Relaxed surfaces of HfTa2B2C2 (P63/mmc)

Miller indices refer to the conventional cell with roughly a = 3.1 Å, c = 17.2 Å. A slab's termination, or an adsorbate's site, needn't be the most stable one. Unless it was free, the lattice is the bulk crystal's, which may come from another functional.

A (10-12) slab (16 B, 16 C, 8 Hf and 16 Ta atoms), relaxed in r2SCAN:
56
Lattice="3.147 0 0 0 18.0808 0 0 0 27.875" pbc="T T F"
Ta 1.573 13.4 7.784
B 0 11.654 7.983
B 1.573 11.257 8.569
C 0 14.552 8.67
Ta 0 9.637 9.306
C 1.573 8.122 9.519
Hf 0 6.584 10.045
Hf 1.573 15.526 10.009
Ta 0 12.729 10.159
C 1.573 4.959 10.46
B 1.573 10.928 10.582
Ta 0 3.556 11.085
C 0 16.629 11.219
B 1.573 1.791 11.394
B 0 10.677 11.414
C 1.573 13.769 11.358
Ta 1.573 8.849 11.731
B 0 1.348 12.059
C 0 7.309 12.134
Ta 1.573 17.587 12.407
Hf 0 14.774 12.633
Hf 1.573 5.785 12.657
Ta 1.573 11.969 12.775
C 0 4.177 13.081
B 0 10.137 13.158
Ta 1.573 2.663 13.623
B 0 0.817 13.864
C 1.573 15.828 13.859
B 1.573 9.869 14.011
C 0 12.94 14.016
Ta 0 8.024 14.252
B 1.573 0.549 14.717
C 1.573 6.51 14.794
Ta 0 16.798 15.1
Hf 0 4.902 15.218
Hf 1.573 13.993 15.242
Ta 0 11.18 15.468
C 1.573 3.378 15.741
B 1.573 9.338 15.816
Ta 0 1.837 16.144
B 1.573 0.009 16.461
B 0 8.896 16.481
C 0 14.998 16.517
C 1.573 12.138 16.656
Ta 1.573 7.13 16.79
B 0 17.839 17.293
C 0 5.727 17.415
Ta 1.573 16.038 17.716
Hf 1.573 4.103 17.83
Hf 0 13.241 17.866
C 0 2.564 18.356
Ta 1.573 1.05 18.569
C 1.573 14.215 19.205
B 0 17.51 19.306
B 1.573 17.113 19.892
Ta 0 15.367 20.091

A (10-12) slab with Ta2 beyond the crystal's formula (16 B, 16 C, 8 Hf and 18 Ta atoms), relaxed in r2SCAN:
58
Lattice="3.147 0 0 0 18.0808 0 0 0 27.2445" pbc="T T F"
Ta 1.573 10.419 7.715
C 0 8.983 7.876
Hf 1.573 7.402 8.445
Ta 1.573 13.485 8.661
C 0 5.775 8.842
B 0 11.731 8.939
Ta 1.573 4.383 9.468
C 0 14.566 9.634
B 0 2.569 9.776
B 1.573 11.482 9.798
Ta 0 9.668 10.129
B 1.573 2.061 10.276
C 1.573 8.13 10.533
Hf 1.573 15.6 10.926
Ta 0 0.485 11.04
Hf 0 6.593 11.052
Ta 0 12.772 11.118
C 1.573 4.993 11.467
B 1.573 10.948 11.514
Ta 0 3.477 12.01
C 0 16.637 12.228
B 1.573 1.65 12.325
C 1.573 13.794 12.326
B 0 10.705 12.356
Ta 1.573 8.843 12.687
B 0 1.378 13.191
C 0 7.324 13.16
Ta 1.573 17.579 13.479
Hf 1.573 5.754 13.622
Hf 0 14.794 13.622
Ta 1.573 12.009 13.766
C 0 4.184 14.084
B 0 10.13 14.053
Ta 1.573 2.665 14.558
B 0 0.803 14.888
B 1.573 9.858 14.919
C 1.573 15.795 14.918
C 0 12.951 15.017
Ta 0 8.031 15.234
B 1.573 0.56 15.731
C 1.573 6.515 15.777
Ta 0 16.816 16.127
Hf 0 4.915 16.193
Ta 0 11.023 16.204
Hf 1.573 13.989 16.319
C 1.573 3.378 16.711
B 1.573 9.447 16.968
Ta 0 1.839 17.116
B 1.573 0.026 17.447
B 0 8.939 17.468
C 0 15.023 17.611
Ta 1.573 7.125 17.776
B 0 17.858 18.305
C 0 5.733 18.403
Ta 1.573 16.104 18.584
Hf 1.573 4.106 18.8
C 0 2.525 19.369
Ta 1.573 1.089 19.529

A (10-12) slab with Hf beyond the crystal's formula (18 B, 18 C, 10 Hf and 18 Ta atoms), relaxed in r2SCAN:
64
Lattice="3.147 0 0 0 18.0808 0 0 0 27.9928" pbc="T T F"
B 0 12.243 7.707
Ta 1.573 10.543 8.076
C 0 9.005 8.284
Hf 1.573 7.466 8.815
Hf 0 16.37 8.833
Ta 1.573 13.492 8.911
C 0 5.815 9.226
B 0 11.754 9.396
Ta 1.573 4.403 9.831
C 1.573 17.417 9.927
B 0 2.613 10.13
C 0 14.592 10.073
B 1.573 11.519 10.209
Ta 0 9.674 10.522
B 1.573 2.162 10.791
C 1.573 8.149 10.922
Ta 0 0.364 11.2
Hf 0 6.619 11.426
Hf 1.573 15.595 11.393
Ta 0 12.793 11.538
C 1.573 5.01 11.833
B 1.573 10.952 11.915
Ta 0 3.476 12.362
B 1.573 1.646 12.625
C 0 16.639 12.621
B 0 10.703 12.763
C 1.573 13.765 12.753
Ta 1.573 8.859 13.091
B 0 1.369 13.496
C 0 7.327 13.55
Ta 1.573 17.627 13.851
Hf 1.573 5.754 13.996
Hf 0 14.794 13.996
Ta 1.573 11.962 14.141
C 0 4.181 14.443
B 0 10.139 14.497
Ta 1.573 2.649 14.901
B 0 0.805 15.23
C 1.573 15.823 15.24
B 1.573 9.862 15.368
C 0 12.95 15.372
Ta 0 8.032 15.631
B 1.573 0.556 16.078
C 1.573 6.498 16.16
Ta 0 16.796 16.455
Hf 0 4.889 16.567
Hf 1.573 13.994 16.6
Ta 0 11.144 16.793
C 1.573 3.359 17.071
B 1.573 9.346 17.202
Ta 0 1.834 17.47
B 1.573 18.07 17.784
B 0 8.895 17.863
C 0 14.997 17.92
C 1.573 12.171 18.066
Ta 1.573 7.105 18.161
B 0 17.835 18.597
C 0 5.693 18.767
Ta 1.573 16.097 19.081
Hf 1.573 4.042 19.177
Hf 0 13.219 19.16
C 0 2.503 19.709
Ta 1.573 0.965 19.917
B 0 17.346 20.286
